Relaxed structures: CaRhO6I

In CaRhO6I, every I atom was replaced by Cl or Br. Each began in the structure of CaRhO6I, and the atoms and the lattice relaxed within its symmetry.

CaRhO6I (P312), relaxed in AM05 (VASP):
{"group": "P312", "cell": {"a": 5.184, "c": 5.026}, "sites": [["Ca", "1a", 0, 0, 0], ["I", "1f", "2/3", "1/3", 0.5], ["O", "6l", 0.3682, 0.0088, 0.712], ["Rh", "1d", "1/3", "2/3", 0.5]]}

CaRhO6I (P312), relaxed in LAK (VASP):
{"group": "P312", "cell": {"a": 5.229, "c": 4.975}, "sites": [["Ca", "1a", 0, 0, 0], ["I", "1f", "2/3", "1/3", 0.5], ["O", "6l", 0.3754, 0.0226, 0.7137], ["Rh", "1d", "1/3", "2/3", 0.5]]}

CaRhO6Cl (P312), unstable to distortion according to a learned potential, relaxed in PBEsol (our DFT code):
{"group": "P312", "cell": {"a": 4.927, "c": 4.961}, "sites": [["Ca", "1a", 0, 0, 0], ["Cl", "1f", "2/3", "1/3", 0.5], ["O", "6l", 0.3802, 0.0262, 0.7033], ["Rh", "1d", "1/3", "2/3", 0.5]]}

CaRhO6Cl (P312), unstable to distortion according to a learned potential, relaxed in LAK (VASP):
{"group": "P312", "cell": {"a": 4.966, "c": 4.957}, "sites": [["Ca", "1a", 0, 0, 0], ["Cl", "1f", "2/3", "1/3", 0.5], ["O", "6l", 0.3879, 0.0408, 0.7015], ["Rh", "1d", "1/3", "2/3", 0.5]]}

CaRhO6Br (P312), relaxed in AM05 (VASP):
{"group": "P312", "cell": {"a": 5.081, "c": 5.013}, "sites": [["Br", "1f", "2/3", "1/3", 0.5], ["Ca", "1a", 0, 0, 0], ["O", "6l", 0.3695, 0.0077, 0.7085], ["Rh", "1d", "1/3", "2/3", 0.5]]}

CaRhO6Br (P312), relaxed in LAK (VASP):
{"group": "P312", "cell": {"a": 5.105, "c": 4.994}, "sites": [["Br", "1f", "2/3", "1/3", 0.5], ["Ca", "1a", 0, 0, 0], ["O", "6l", 0.3767, 0.0219, 0.7097], ["Rh", "1d", "1/3", "2/3", 0.5]]}

CaRhO6Br (P312), held on the lattice of CaRhO6I, relaxed in r2SCAN (our DFT code):
{"group": "P312", "cell": {"a": 5.178, "c": 5.003}, "sites": [["Br", "1f", "2/3", "1/3", 0.5], ["Ca", "1a", 0, 0, 0], ["O", "6l", 0.3732, 0.0123, 0.7074], ["Rh", "1d", "1/3", "2/3", 0.5]]}

CaRhO6Br (P312), held on the lattice of CaRhO6I, relaxed in PBEsol (our DFT code):
{"group": "P312", "cell": {"a": 5.184, "c": 4.978}, "sites": [["Br", "1f", "2/3", "1/3", 0.5], ["Ca", "1a", 0, 0, 0], ["O", "6l", 0.369, 0.0043, 0.7091], ["Rh", "1d", "1/3", "2/3", 0.5]]}

CaRhO6Br (P312), held on the lattice of CaRhO6I, relaxed in LAK (VASP):
{"group": "P312", "cell": {"a": 5.229, "c": 4.975}, "sites": [["Br", "1f", "2/3", "1/3", 0.5], ["Ca", "1a", 0, 0, 0], ["O", "6l", 0.3774, 0.0196, 0.7093], ["Rh", "1d", "1/3", "2/3", 0.5]]}
